Relaxed structures: P63/mmc Mg(10-10) on P6/mmm ThNi2(10-11)

4 cells of Mg(10-10) on 3 of ThNi2(10-11), with [2-423] along [1-10-1]; the film is strained by −1.7% and −2.9% in the plane and +1.6% along its normal. The learned potential PET-MAD placed the film on the substrate, for up to three pairs of terminations. DFT then relaxed up to 6 Å on each side of the interface, with the rest of the substrate held and the rest of the film rigid, and the same atoms of each slab alone.

The interface (Mg40Ni30Th15), relaxed in r2SCAN+rVV10:
85
Lattice="6.0986 5.1503 0 -6.0986 5.1503 0 0 0 38.4" pbc="T T F"
Th 0.025 0.501 7.025
Ni -2.015 2.446 6.995
Ni 2.05 2.446 6.995
Th -2.008 5.652 7.025
Th 2.058 5.652 7.025
Ni 0.018 7.597 6.995
Ni -4.051 3.555 7.406
Ni 0.015 3.555 7.406
Ni 4.081 3.555 7.406
Ni -4.036 5.343 8.965
Ni 0.03 5.343 8.965
Ni 4.096 5.343 8.965
Th -2.018 3.135 9.624
Th 2.047 3.135 9.624
Th 0.015 8.285 9.624
Ni 0.03 0.904 9.964
Ni -2.003 6.055 9.964
Ni 2.062 6.055 9.964
Ni 0 2.51 11.665
Ni -2.033 7.66 11.665
Ni 2.033 7.66 11.665
Th -4.066 5.486 12.093
Th 0 5.486 12.093
Th 4.066 5.486 12.093
Ni -2.033 3.312 12.521
Ni 2.033 3.312 12.521
Ni 0 8.463 12.521
Ni -2.193 4.986 14.184
Ni 2.201 4.978 14.192
Ni -0.068 10.133 14.228
Th 2.014 7.873 14.545
Th -2.048 7.867 14.584
Th -0.002 2.701 14.708
Ni -0.001 5.563 14.863
Ni -4.092 5.953 15.35
Ni 4.044 6.029 15.416
Ni 0.036 7.18 16.532
Th 2.146 4.943 17.058
Th -2.139 4.965 17.052
Th 0.009 9.997 17.054
Ni 2.331 7.752 17.174
Ni -1.268 2.269 17.274
Ni 1.357 2.251 17.253
Ni -2.189 7.831 17.26
Ni 0.016 4.114 18.332
Mg 0.024 6.99 19.08
Mg -3.158 7.192 19.495
Mg 3.192 7.204 19.48
Mg 0.025 1.943 19.6
Mg -4.549 4.511 20.299
Mg 4.585 4.503 20.283
Mg -1.478 4.614 20.481
Mg 1.516 4.616 20.484
Mg -1.5 7.168 22.225
Mg 1.537 7.17 22.219
Mg -1.519 1.998 22.313
Mg 1.555 2.001 22.319
Mg -3.037 4.578 23.216
Mg 3.074 4.579 23.214
Mg 0.018 9.727 23.216
Mg 0.018 4.599 23.267
Mg 0.019 2.013 25.069
Mg -3.03 7.163 25.069
Mg 0.019 7.163 25.069
Mg 3.068 7.163 25.069
Mg -4.555 4.588 26.028
Mg -1.506 4.588 26.028
Mg 1.544 4.588 26.028
Mg 4.593 4.588 26.028
Mg -1.509 2.013 27.851
Mg 1.54 2.013 27.851
Mg -1.509 7.164 27.851
Mg 1.54 7.164 27.851
Mg -3.034 4.587 28.784
Mg 0.016 4.587 28.784
Mg 3.065 4.587 28.784
Mg 0.016 9.737 28.784
Mg 0.012 2.011 30.665
Mg -3.037 7.162 30.665
Mg 0.012 7.162 30.665
Mg 3.062 7.162 30.665
Mg -4.561 4.587 31.523
Mg -1.512 4.587 31.523
Mg 1.538 4.587 31.523
Mg 4.587 4.587 31.523

The strained slab of P63/mmc Mg(10-10) alone (Mg40), relaxed in r2SCAN+rVV10:
40
Lattice="6.0986 5.1503 0 -6.0986 5.1503 0 0 0 25.6" pbc="T T F"
Mg 0.018 1.982 6.776
Mg -3.032 7.132 6.776
Mg 0.018 7.132 6.776
Mg 3.067 7.132 6.776
Mg -4.556 4.557 7.627
Mg -1.507 4.557 7.627
Mg 1.542 4.557 7.627
Mg 4.592 4.557 7.627
Mg -1.507 1.982 9.576
Mg 1.543 1.982 9.576
Mg -1.507 7.132 9.576
Mg 1.543 7.132 9.576
Mg -3.031 4.557 10.48
Mg 0.018 4.557 10.48
Mg 3.067 4.557 10.48
Mg 0.018 9.707 10.48
Mg 0.018 1.982 12.32
Mg -3.031 7.132 12.32
Mg 0.018 7.132 12.32
Mg 3.068 7.132 12.32
Mg -4.556 4.557 13.279
Mg -1.506 4.557 13.279
Mg 1.543 4.557 13.279
Mg 4.592 4.557 13.279
Mg -1.509 1.982 15.102
Mg 1.54 1.982 15.102
Mg -1.509 7.133 15.102
Mg 1.54 7.133 15.102
Mg -3.034 4.556 16.035
Mg 0.015 4.556 16.035
Mg 3.064 4.556 16.035
Mg 0.015 9.706 16.035
Mg 0.012 1.981 17.916
Mg -3.038 7.131 17.916
Mg 0.012 7.131 17.916
Mg 3.061 7.131 17.916
Mg -4.562 4.556 18.774
Mg -1.512 4.556 18.774
Mg 1.537 4.556 18.774
Mg 4.586 4.556 18.774
